Relaxed structures from a DFT study of Ti on Ru's site at the antiphase boundary on (112) in RuAl (Pm-3m)

They can include metastable forms and reference structures, such as a clean host or a free molecule. Learned potentials proposed many of the starting structures, and made any amorphous part.

A guest at one site (Al80Ru79Ti), relaxed in r2SCAN:
160
Lattice="8.4377 0 0 0 10.334 0 0 -1.3438 24.4593" pbc="T T T"
Al 2.109 1.101 0.569
Al 6.329 1.101 0.569
Ru 2.109 3.683 0.575
Ru 6.329 3.683 0.575
Al 2.11 6.267 0.573
Al 6.328 6.267 0.573
Ru 2.11 8.851 0.575
Ru 6.327 8.851 0.575
Ru 0 1.957 1.79
Ru 4.219 1.958 1.789
Al 0 4.54 1.789
Al 4.219 4.543 1.785
Ru 0 7.124 1.792
Ru 4.219 7.126 1.789
Al 0 9.707 1.787
Al 4.219 9.709 1.785
Ru 2.11 0.231 3.004
Ru 6.328 0.231 3.004
Al 2.108 2.813 3.009
Al 6.33 2.813 3.009
Ru 2.109 5.396 3.007
Ru 6.329 5.396 3.007
Al 2.108 7.981 3.006
Al 6.33 7.981 3.006
Al 0 1.092 4.221
Al 4.219 1.093 4.221
Ru 0 3.672 4.227
Ru 4.219 3.674 4.216
Al 0 6.26 4.221
Al 4.219 6.26 4.217
Ru 0 8.842 4.221
Ru 4.219 8.842 4.216
Ru 2.107 1.951 5.443
Ru 6.33 1.951 5.443
Al 2.112 4.535 5.442
Al 6.326 4.535 5.442
Ru 2.11 7.121 5.437
Ru 6.327 7.121 5.437
Al 2.113 9.705 5.435
Al 6.325 9.705 5.435
Ru 0 0.23 6.649
Ru 4.219 0.237 6.646
Ru 0 5.393 6.644
Ru 4.219 5.405 6.639
Al 0 2.802 6.685
Al 4.219 2.819 6.657
Al 0 7.973 6.66
Al 4.219 7.981 6.657
Al 2.09 1.074 7.893
Al 6.347 1.074 7.893
Ru 2.104 3.665 7.87
Ru 6.334 3.665 7.87
Al 2.107 6.238 7.881
Al 6.331 6.238 7.881
Ru 2.108 8.84 7.857
Ru 6.33 8.84 7.857
Al 0 4.544 9.047
Al 4.219 4.519 9.031
Al 4.219 9.675 9.044
Ru 4.219 1.908 9.082
Ru 0 7.108 9.103
Ru 4.219 7.101 9.099
Al 0 9.693 9.052
Ru 0 1.961 9.23
Al 2.171 2.726 10.225
Al 6.267 2.726 10.225
Al 2.116 7.893 10.225
Al 6.322 7.893 10.225
Ru 2.126 0.13 10.431
Ru 6.312 0.13 10.431
Ru 2.117 5.311 10.42
Ru 6.321 5.311 10.42
Al 4.219 1.055 11.445
Al 0 6.198 11.424
Al 0 0.836 11.501
Ru 4.219 3.65 11.523
Al 4.219 6.219 11.455
Ru 4.219 8.805 11.549
Ru 0 8.722 11.553
Ti 0 3.509 11.749
Ru 2.099 4.151 12.829
Ru 6.338 4.151 12.829
Ru 2.108 9.278 12.842
Ru 6.33 9.278 12.842
Al 2.105 1.558 12.928
Al 6.333 1.558 12.928
Al 2.089 6.727 12.94
Al 6.349 6.727 12.94
Ru 4.219 2.449 13.931
Ru 4.219 7.602 13.947
Ru 0 2.409 13.993
Ru 0 7.629 13.986
Al 4.219 -0.146 14.141
Al 0 -0.165 14.181
Al 0 5.03 14.163
Al 4.219 5.021 14.155
Ru 2.117 0.652 15.266
Ru 6.321 0.652 15.266
Al 2.113 3.237 15.325
Al 6.325 3.237 15.325
Ru 2.104 5.828 15.278
Ru 6.333 5.828 15.278
Al 2.114 8.402 15.344
Al 6.324 8.402 15.344
Al 0 1.507 16.515
Al 4.219 1.516 16.498
Ru 0 4.082 16.523
Ru 4.219 4.087 16.519
Al 0 6.68 16.51
Al 4.219 6.681 16.503
Ru 0 9.25 16.541
Ru 4.219 9.251 16.525
Al 2.111 -0.219 17.724
Al 6.327 -0.219 17.724
Ru 2.11 2.356 17.733
Ru 6.327 2.356 17.733
Al 2.11 4.944 17.724
Al 6.328 4.944 17.724
Ru 2.11 7.523 17.746
Ru 6.328 7.523 17.746
Ru 4.219 0.632 18.949
Al 0 3.217 18.948
Al 4.219 3.215 18.945
Al 4.219 8.383 18.95
Ru 0 0.634 18.954
Ru 0 5.803 18.952
Ru 4.219 5.8 18.95
Al 0 8.384 18.959
Ru 2.111 -1.083 20.169
Ru 6.326 -1.083 20.169
Al 2.11 1.499 20.163
Al 6.327 1.499 20.163
Ru 2.11 4.082 20.168
Ru 6.328 4.082 20.168
Al 2.11 6.663 20.17
Al 6.327 6.663 20.17
Al 0 -0.228 21.385
Al 4.219 -0.225 21.383
Ru 0 2.357 21.381
Ru 4.219 2.359 21.382
Al 0 4.939 21.382
Al 4.219 4.942 21.383
Ru 0 7.523 21.386
Ru 4.219 7.525 21.383
Ru 2.109 0.631 22.596
Ru 6.328 0.631 22.596
Al 2.109 3.213 22.602
Al 6.328 3.213 22.602
Ru 2.108 5.796 22.599
Ru 6.329 5.796 22.599
Al 2.109 8.381 22.603
Al 6.328 8.381 22.603
Ru 0 -1.097 23.814
Ru 4.219 -1.097 23.814
Al 0 1.487 23.816
Al 4.219 1.487 23.815
Ru 0 4.071 23.816
Ru 4.219 4.07 23.814
Al 0 6.654 23.82
Al 4.219 6.653 23.816

A guest at one site (Al80Ru79Ti), relaxed in r2SCAN:
160
Lattice="8.4377 0 0 0 10.334 0 0 -1.3438 24.4593" pbc="T T T"
Al 2.109 1.099 0.576
Al 6.328 1.098 0.565
Ru 2.109 3.686 0.566
Ru 6.328 3.683 0.577
Al 2.109 6.266 0.572
Al 6.328 6.264 0.567
Ru 2.109 8.848 0.573
Ru 6.328 8.847 0.574
Ru 4.223 1.953 1.789
Ru 8.434 1.953 1.789
Al 0.004 4.538 1.786
Al 4.215 4.538 1.786
Ru 4.221 7.119 1.788
Ru 8.436 7.119 1.788
Al 0.003 9.702 1.789
Al 4.216 9.702 1.789
Ru 2.109 0.229 3.01
Ru 6.328 0.228 2.991
Al 2.109 2.823 2.978
Al 6.328 2.81 3.012
Ru 2.109 5.399 3.006
Ru 6.328 5.394 3
Al 2.109 7.982 3.004
Al 6.328 7.98 3.009
Al 4.231 1.082 4.225
Al 8.426 1.082 4.225
Ru 0.001 3.669 4.217
Ru 4.218 3.669 4.217
Al 4.224 6.254 4.225
Al 8.433 6.254 4.225
Ru 0.005 8.832 4.222
Ru 4.214 8.832 4.222
Ru 2.109 1.966 5.386
Ru 6.328 1.957 5.444
Al 2.109 4.538 5.444
Al 6.328 4.532 5.44
Ru 2.109 7.118 5.44
Ru 6.328 7.117 5.442
Al 6.328 9.715 5.417
Al 2.109 9.701 5.461
Ru 0.004 0.22 6.656
Ru 4.215 0.22 6.656
Al 0.006 2.798 6.67
Al 4.213 2.798 6.67
Ru 0 5.389 6.653
Ru 4.219 5.389 6.653
Al 0.032 7.964 6.661
Al 4.187 7.964 6.661
Al 2.109 1.162 7.746
Ru 6.328 8.776 7.803
Al 6.328 1.06 7.883
Ru 6.328 3.638 7.873
Ru 2.109 3.68 7.877
Al 2.109 6.24 7.882
Al 6.328 6.2 7.891
Ru 2.109 8.928 8.079
Al 4.382 9.641 9
Al 8.275 9.641 9
Al 4.228 4.501 9.056
Al 8.428 4.501 9.056
Ru 0.001 7.082 9.117
Ru 4.218 7.082 9.117
Ru 0.05 1.871 9.18
Ru 4.169 1.871 9.18
Ti 2.109 -0.016 10.247
Al 6.328 2.713 10.242
Al 2.109 2.789 10.247
Al 6.328 7.873 10.22
Al 2.109 7.701 10.322
Ru 6.328 0.135 10.447
Ru 6.328 5.296 10.446
Ru 2.109 5.278 10.451
Al 4.262 1.063 11.539
Al 8.395 1.063 11.539
Al 0.001 6.211 11.468
Al 4.218 6.211 11.468
Ru 4.229 8.842 11.485
Ru 8.428 8.842 11.485
Ru 4.223 3.644 11.565
Ru 8.433 3.644 11.565
Ru 2.109 9.392 12.749
Ru 6.328 4.111 12.846
Ru 6.328 9.292 12.829
Ru 2.109 4.108 12.86
Al 6.328 6.708 12.939
Al 2.109 1.591 13.007
Al 6.328 1.552 12.999
Al 2.109 6.72 12.957
Ru 4.22 7.629 13.922
Ru 8.436 7.629 13.922
Ru 4.226 2.456 13.977
Ru 8.43 2.456 13.977
Al -0.001 -0.139 14.161
Al 4.22 -0.139 14.161
Al 0.001 5.039 14.151
Al 4.218 5.039 14.151
Ru 2.109 0.659 15.285
Ru 6.328 0.65 15.294
Ru 2.109 5.829 15.27
Ru 6.328 5.826 15.266
Al 2.109 8.414 15.3
Al 6.328 8.401 15.333
Al 2.109 3.241 15.36
Al 6.328 3.238 15.356
Al -0.001 1.519 16.514
Al 4.219 1.519 16.514
Ru 0 4.096 16.529
Ru 4.219 4.096 16.529
Al 0 6.692 16.491
Al 4.219 6.692 16.491
Ru 0.003 9.253 16.521
Ru 4.216 9.253 16.521
Al 2.109 -0.222 17.729
Al 6.328 -0.225 17.731
Ru 2.109 2.357 17.748
Ru 6.328 2.357 17.748
Al 2.109 4.95 17.726
Al 6.328 4.95 17.724
Ru 2.109 7.527 17.726
Ru 6.328 7.524 17.737
Ru -0.001 5.804 18.947
Ru 4.22 5.804 18.947
Al 0.001 8.384 18.948
Al 4.218 8.384 18.948
Ru 0 0.633 18.953
Ru 4.219 0.633 18.953
Al 0.001 3.219 18.952
Al 4.218 3.219 18.952
Ru 2.109 -1.086 20.168
Ru 6.328 -1.087 20.171
Al 2.109 1.496 20.171
Al 6.328 1.496 20.17
Ru 2.109 4.085 20.167
Ru 6.328 4.084 20.169
Al 2.109 6.667 20.16
Al 6.328 6.665 20.166
Al 0 -0.226 21.384
Al 4.219 -0.226 21.384
Ru 0 2.358 21.383
Ru 4.219 2.358 21.383
Al 0 4.942 21.381
Al 4.219 4.942 21.381
Ru 0 7.525 21.382
Ru 4.218 7.525 21.382
Ru 2.109 0.631 22.601
Ru 6.328 0.63 22.598
Al 2.109 3.215 22.597
Al 6.328 3.213 22.603
Ru 2.109 5.798 22.596
Ru 6.328 5.798 22.597
Al 2.109 8.381 22.601
Al 6.328 8.38 22.603
Ru 0.002 -1.099 23.816
Ru 4.217 -1.099 23.816
Al 4.221 1.485 23.817
Al 8.436 1.485 23.817
Ru 0.001 4.069 23.813
Ru 4.218 4.069 23.813
Al 0 6.652 23.816
Al 4.219 6.652 23.816

A guest at one site (Al80Ru79Ti), relaxed in r2SCAN:
160
Lattice="8.4377 0 0 0 10.334 0 0 -1.3438 24.4593" pbc="T T T"
Al 2.106 1.098 0.572
Al 6.331 1.098 0.572
Ru 2.114 3.683 0.57
Ru 6.323 3.683 0.57
Al 2.107 6.268 0.569
Al 6.331 6.268 0.569
Ru 2.111 8.849 0.574
Ru 6.326 8.849 0.574
Al 0 4.565 1.74
Ru 0 1.966 1.79
Ru 4.219 1.963 1.773
Al 4.219 4.546 1.792
Ru 0 7.137 1.789
Ru 4.219 7.131 1.788
Al 0 9.717 1.786
Al 4.219 9.715 1.791
Ru 2.106 0.237 3.006
Ru 6.332 0.237 3.006
Al 2.126 2.817 3.006
Al 6.312 2.817 3.006
Ru 2.107 5.408 3.001
Ru 6.331 5.408 3.001
Al 2.111 7.99 3.017
Al 6.326 7.99 3.017
Ru 0 3.721 4.135
Al 0 1.113 4.231
Al 4.219 1.113 4.203
Ru 4.219 3.695 4.228
Al 0 6.292 4.23
Al 4.219 6.268 4.231
Ru 0 8.862 4.222
Ru 4.219 8.854 4.225
Ru 2.118 1.963 5.442
Ru 6.32 1.963 5.442
Al 2.105 4.547 5.444
Al 6.333 4.547 5.444
Ru 2.112 7.129 5.448
Ru 6.325 7.129 5.448
Al 2.081 9.712 5.447
Al 6.357 9.712 5.447
Al 0 2.921 6.435
Ru 4.219 0.212 6.605
Al 4.219 2.817 6.675
Ru 0 5.432 6.662
Ru 4.219 5.386 6.67
Al 0 8.019 6.661
Al 4.219 7.97 6.673
Ru 0 0.367 6.789
Al 2.243 1.017 7.853
Al 6.194 1.017 7.853
Ru 1.992 3.587 7.942
Ru 6.446 3.587 7.942
Al 2.115 6.239 7.901
Al 6.323 6.239 7.901
Ru 2.105 8.836 7.876
Ru 6.333 8.836 7.876
Ti 0 2.047 8.936
Al 4.219 9.697 9.047
Ru 4.219 1.963 9.128
Al 4.219 4.536 9.057
Al 0 4.707 9.089
Ru 4.219 7.111 9.125
Ru 0 7.151 9.133
Al 0 9.644 9.08
Al 2.178 2.749 10.35
Al 6.26 2.749 10.35
Al 2.12 7.914 10.259
Al 6.318 7.914 10.259
Ru 2.086 0.19 10.439
Ru 6.351 0.19 10.439
Ru 2.108 5.335 10.468
Ru 6.33 5.335 10.468
Al 0 1.078 11.509
Al 4.219 1.085 11.464
Ru 0 3.649 11.505
Al 0 6.264 11.466
Al 4.219 6.274 11.456
Ru 4.219 8.858 11.546
Ru 4.219 3.704 11.574
Ru 0 8.851 11.555
Ru 2.11 9.243 12.836
Ru 6.327 9.243 12.836
Ru 2.096 4.068 12.858
Ru 6.342 4.068 12.858
Al 2.112 6.657 12.944
Al 6.326 6.657 12.944
Al 2.117 1.49 12.963
Al 6.32 1.49 12.963
Ru 0 2.416 13.929
Ru 4.219 2.419 13.95
Ru 0 7.585 13.935
Ru 4.219 7.59 13.935
Al 0 -0.168 14.15
Al 4.219 -0.163 14.147
Al 0 5.002 14.148
Al 4.219 5.008 14.146
Ru 2.11 0.618 15.277
Ru 6.328 0.618 15.277
Al 2.107 3.197 15.343
Al 6.331 3.197 15.343
Ru 2.109 5.789 15.271
Ru 6.329 5.789 15.271
Al 2.109 8.366 15.334
Al 6.328 8.366 15.334
Al 0 1.493 16.496
Al 4.219 1.491 16.502
Ru 0 4.064 16.523
Ru 4.219 4.063 16.521
Al 0 6.659 16.496
Al 4.219 6.658 16.495
Ru 0 9.229 16.522
Ru 4.219 9.228 16.522
Al 2.11 -0.246 17.725
Al 6.328 -0.246 17.725
Ru 2.108 2.331 17.738
Ru 6.329 2.331 17.738
Al 2.11 4.921 17.722
Al 6.327 4.921 17.722
Ru 2.11 7.499 17.735
Ru 6.327 7.499 17.735
Ru 0 0.614 18.946
Ru 4.219 0.614 18.949
Al 0 3.198 18.947
Al 4.219 3.197 18.945
Ru 0 5.783 18.944
Ru 4.219 5.782 18.946
Al 0 8.365 18.947
Al 4.219 8.364 18.947
Ru 2.11 -1.101 20.167
Ru 6.328 -1.101 20.167
Al 2.109 1.481 20.166
Al 6.329 1.481 20.166
Ru 2.11 4.067 20.164
Ru 6.328 4.067 20.164
Al 2.109 6.649 20.164
Al 6.329 6.649 20.164
Al 0 -0.236 21.379
Al 4.219 -0.237 21.382
Ru 0 2.348 21.38
Ru 4.219 2.346 21.377
Al 0 4.933 21.372
Al 4.219 4.93 21.38
Ru 0 7.515 21.381
Ru 4.219 7.513 21.38
Ru 2.108 0.622 22.597
Ru 6.33 0.622 22.597
Al 2.112 3.205 22.597
Al 6.326 3.205 22.597
Ru 2.109 5.79 22.596
Ru 6.329 5.79 22.596
Al 2.11 8.372 22.601
Al 6.328 8.372 22.601
Ru 0 -1.1 23.812
Ru 4.219 -1.102 23.814
Al 0 1.485 23.814
Al 4.219 1.483 23.806
Ru 0 4.073 23.799
Ru 4.219 4.067 23.815
Al 4.219 6.649 23.813
Al 0 6.653 23.815

A guest at one site (Al80Ru79Ti), relaxed in r2SCAN:
160
Lattice="8.4377 0 0 0 10.334 0 0 -1.3438 24.4593" pbc="T T T"
Al 2.225 1.047 0.503
Al 6.213 1.047 0.503
Ru 2.02 3.61 0.624
Ru 6.417 3.61 0.624
Al 2.117 6.248 0.571
Al 6.321 6.248 0.571
Ru 2.115 8.837 0.569
Ru 6.323 8.837 0.569
Ti 0 1.971 1.796
Ru 4.219 1.962 1.793
Al 4.219 4.539 1.786
Al 0 4.676 1.788
Ru 0 7.133 1.793
Ru 4.219 7.13 1.791
Al 0 9.592 1.792
Al 4.219 9.72 1.794
Ru 2.023 0.314 2.963
Ru 6.415 0.314 2.963
Ru 2.116 5.422 3.016
Ru 6.322 5.422 3.016
Al 2.117 8.01 3.014
Al 6.32 8.01 3.014
Al 2.228 2.876 3.084
Al 6.209 2.876 3.084
Ru 0 3.607 4.122
Al 4.219 1.111 4.221
Al 0 6.254 4.235
Al 4.219 6.302 4.226
Ru 0 8.838 4.238
Ru 4.219 8.872 4.228
Ru 4.219 3.729 4.285
Al 0 1.05 4.373
Al 2.106 9.731 5.439
Al 6.331 9.731 5.439
Ru 2.116 1.974 5.464
Ru 6.322 1.974 5.464
Al 2.078 4.561 5.45
Al 6.36 4.561 5.45
Ru 2.112 7.144 5.453
Ru 6.326 7.144 5.453
Ru 0 0.239 6.715
Ru 4.219 0.25 6.658
Al 0 2.833 6.662
Al 4.219 2.824 6.696
Ru 0 5.425 6.671
Ru 4.219 5.42 6.658
Al 0 7.992 6.675
Al 4.219 8.003 6.672
Al 2.119 1.101 7.907
Al 6.318 1.101 7.907
Ru 2.107 3.699 7.881
Ru 6.33 3.699 7.881
Al 2.114 6.268 7.9
Al 6.324 6.268 7.9
Ru 2.108 8.862 7.879
Ru 6.329 8.862 7.879
Ru 0 1.969 9.128
Ru 4.219 1.972 9.141
Al 0 4.556 9.066
Al 4.219 4.561 9.061
Ru 0 7.133 9.128
Ru 4.219 7.138 9.131
Al 0 9.715 9.088
Al 4.219 9.727 9.059
Al 2.107 2.754 10.256
Al 6.331 2.754 10.256
Al 2.108 7.919 10.254
Al 6.33 7.919 10.254
Ru 2.112 0.171 10.463
Ru 6.326 0.171 10.463
Ru 2.11 5.339 10.462
Ru 6.328 5.339 10.462
Al 0 1.101 11.453
Al 4.219 1.101 11.463
Al 0 6.267 11.453
Al 4.219 6.269 11.456
Ru 0 3.69 11.559
Ru 4.219 3.691 11.555
Ru 0 8.853 11.56
Ru 4.219 8.857 11.555
Ru 2.11 4.062 12.84
Ru 6.328 4.062 12.84
Ru 2.11 9.23 12.84
Ru 6.328 9.23 12.84
Al 2.108 1.484 12.941
Al 6.33 1.484 12.941
Al 2.109 6.651 12.939
Al 6.329 6.651 12.939
Ru 0 2.414 13.937
Ru 4.219 2.414 13.933
Ru 0 7.582 13.936
Ru 4.219 7.582 13.934
Al 0 -0.166 14.139
Al 4.219 -0.167 14.14
Al 0 5.003 14.134
Al 4.219 5.001 14.139
Ru 2.109 0.613 15.266
Ru 6.328 0.613 15.266
Al 2.111 3.191 15.331
Al 6.326 3.191 15.331
Ru 2.109 5.78 15.264
Ru 6.329 5.78 15.264
Al 2.111 8.357 15.333
Al 6.327 8.357 15.333
Al 0 1.484 16.492
Al 4.219 1.487 16.485
Ru 0 4.058 16.509
Ru 4.219 4.058 16.516
Al 0 6.652 16.49
Al 4.219 6.652 16.488
Ru 0 9.222 16.512
Ru 4.219 9.224 16.516
Al 2.106 -0.254 17.716
Al 6.332 -0.254 17.716
Ru 2.112 2.325 17.729
Ru 6.326 2.325 17.729
Al 2.108 4.915 17.716
Al 6.33 4.915 17.716
Ru 2.111 7.49 17.73
Ru 6.327 7.49 17.73
Ru 0 0.61 18.944
Ru 4.219 0.61 18.928
Al 0 3.202 18.914
Al 4.219 3.192 18.943
Ru 0 5.78 18.939
Ru 4.219 5.777 18.939
Al 0 8.362 18.936
Al 4.219 8.36 18.942
Al 2.12 1.473 20.155
Al 6.318 1.473 20.155
Ru 2.109 4.061 20.158
Ru 6.329 4.061 20.158
Al 2.113 6.642 20.163
Al 6.325 6.642 20.163
Ru 2.106 9.225 20.158
Ru 6.332 9.225 20.158
Ru 0 2.36 21.323
Al 0 -0.24 21.389
Al 4.219 -0.231 21.354
Ru 4.219 2.352 21.38
Al 0 4.936 21.377
Al 4.219 4.927 21.379
Ru 0 7.508 21.365
Ru 4.219 7.514 21.377
Ru 2.117 0.619 22.581
Ru 6.321 0.619 22.581
Al 2.104 3.197 22.609
Al 6.334 3.197 22.609
Ru 2.111 5.783 22.591
Ru 6.326 5.783 22.591
Al 2.079 8.365 22.596
Al 6.358 8.365 22.596
Al 0 1.538 23.67
Ru 4.219 -1.141 23.758
Al 4.219 1.476 23.825
Ru 4.219 4.047 23.811
Ru 0 4.081 23.804
Al 4.219 6.622 23.816
Al 0 6.667 23.806
Ru 0 -1.024 23.912

A guest at one site (Al80Ru79Ti), relaxed in r2SCAN:
160
Lattice="8.4377 0 0 0 10.334 0 0 -1.3438 24.4593" pbc="T T T"
Al 2.109 0.975 0.576
Al 6.328 1.107 0.577
Ti 2.109 3.685 0.578
Ru 6.328 3.684 0.576
Al 6.328 6.261 0.57
Al 2.109 6.394 0.572
Ru 2.109 8.851 0.576
Ru 6.328 8.851 0.576
Ru 0.088 2.037 1.746
Ru 4.131 2.037 1.746
Ru 4.225 7.145 1.799
Ru 8.432 7.145 1.799
Al 4.226 9.733 1.792
Al 8.431 9.733 1.792
Al 4.337 4.6 1.862
Al 8.319 4.6 1.862
Ru 2.109 5.327 2.907
Ru 2.109 0.224 3.022
Ru 6.328 0.257 3.011
Al 6.328 2.829 3.005
Al 2.109 7.971 3.02
Al 6.328 8.018 3.011
Ru 6.328 5.447 3.069
Al 2.109 2.767 3.161
Al 0.003 1.113 4.218
Al 4.215 1.113 4.218
Ru 4.226 3.689 4.243
Ru 8.431 3.689 4.243
Al 0.032 6.278 4.23
Al 4.187 6.278 4.23
Ru 4.221 8.859 4.232
Ru 8.435 8.859 4.232
Ru 6.328 1.965 5.447
Al 2.109 4.557 5.436
Al 6.328 9.726 5.446
Ru 2.109 1.954 5.509
Al 6.328 4.548 5.472
Ru 2.109 7.142 5.463
Ru 6.328 7.137 5.45
Al 2.109 9.713 5.45
Ru 0.001 0.262 6.662
Ru 4.218 0.262 6.662
Al 4.231 2.842 6.68
Al 8.425 2.842 6.68
Ru 0.003 5.432 6.664
Ru 4.215 5.432 6.664
Al 4.222 8.007 6.673
Al 8.434 8.007 6.673
Al 2.109 1.087 7.932
Al 6.328 1.102 7.899
Ru 2.109 3.695 7.875
Ru 6.328 3.697 7.892
Al 2.109 6.265 7.908
Al 6.328 6.267 7.903
Ru 2.109 8.859 7.878
Ru 6.328 8.864 7.879
Ru 4.221 1.975 9.13
Ru 8.435 1.975 9.13
Al 0.003 4.566 9.061
Al 4.216 4.566 9.061
Ru 4.22 7.144 9.129
Ru 8.437 7.144 9.129
Al 0.001 9.73 9.06
Al 4.218 9.73 9.06
Al 2.109 2.756 10.254
Al 6.328 2.752 10.263
Al 2.109 7.922 10.255
Al 6.328 7.92 10.257
Ru 2.109 0.172 10.461
Ru 6.328 0.172 10.457
Ru 2.109 5.341 10.462
Ru 6.328 5.34 10.459
Al -0.001 1.104 11.454
Al 4.219 1.104 11.454
Al 4.221 6.272 11.453
Al 8.436 6.272 11.453
Ru 0.002 3.693 11.555
Ru 4.217 3.693 11.555
Ru 0 8.86 11.555
Ru 4.219 8.86 11.555
Ru 2.109 4.059 12.838
Ru 6.328 4.059 12.837
Ru 2.109 9.227 12.84
Ru 6.328 9.227 12.837
Al 2.109 1.481 12.938
Al 6.328 1.48 12.94
Al 2.109 6.649 12.934
Al 6.328 6.647 12.94
Ru 0 2.411 13.933
Ru 4.219 2.411 13.933
Ru 0.001 7.579 13.931
Ru 4.218 7.579 13.931
Al -0.001 -0.17 14.137
Al 4.219 -0.17 14.137
Al 4.221 4.999 14.135
Al 8.436 4.999 14.135
Ru 2.109 0.611 15.262
Ru 6.328 0.61 15.265
Al 2.109 3.188 15.332
Al 6.328 3.19 15.325
Ru 2.109 5.779 15.259
Ru 6.328 5.779 15.266
Al 2.109 8.356 15.331
Al 6.328 8.355 15.329
Al 0.002 1.481 16.49
Al 4.217 1.481 16.49
Ru 4.221 4.054 16.511
Ru 8.435 4.054 16.511
Al 0.001 6.65 16.489
Al 4.217 6.65 16.489
Ru 4.22 9.219 16.513
Ru 8.436 9.219 16.513
Al 2.109 -0.253 17.711
Al 6.328 -0.252 17.717
Ru 2.109 2.322 17.733
Ru 6.328 2.325 17.718
Al 2.109 4.922 17.689
Al 6.328 4.913 17.718
Ru 2.109 7.493 17.729
Ru 6.328 7.491 17.729
Ru 0.004 0.604 18.937
Ru 4.215 0.604 18.937
Al 4.229 3.187 18.935
Al 8.427 3.187 18.935
Ru 0 5.774 18.938
Ru 4.219 5.774 18.938
Al 4.222 8.356 18.943
Al 8.435 8.356 18.943
Al 6.328 1.486 20.139
Ru 2.109 4.08 20.106
Ru 2.109 -1.107 20.15
Ru 6.328 -1.101 20.161
Al 2.109 1.477 20.174
Ru 6.328 4.072 20.164
Al 6.328 6.644 20.164
Al 2.109 6.654 20.161
Al 0.03 -0.245 21.376
Al 4.188 -0.245 21.376
Ru 4.226 2.342 21.363
Ru 8.43 2.342 21.363
Al 0.005 4.919 21.388
Al 4.214 4.919 21.388
Ru 4.221 7.505 21.374
Ru 8.435 7.505 21.374
Ru 6.328 0.581 22.541
Al 2.109 3.259 22.454
Al 6.328 3.198 22.608
Ru 2.109 5.803 22.587
Ru 6.328 5.77 22.595
Al 6.328 8.343 22.601
Al 2.109 8.388 22.591
Ru 2.109 0.698 22.698
Al 4.336 1.429 23.745
Al 8.321 1.429 23.745
Ru 4.224 -1.116 23.808
Ru 8.432 -1.116 23.808
Al 4.226 6.63 23.814
Al 8.431 6.63 23.814
Ru 0.087 3.991 23.862
Ru 4.132 3.991 23.862
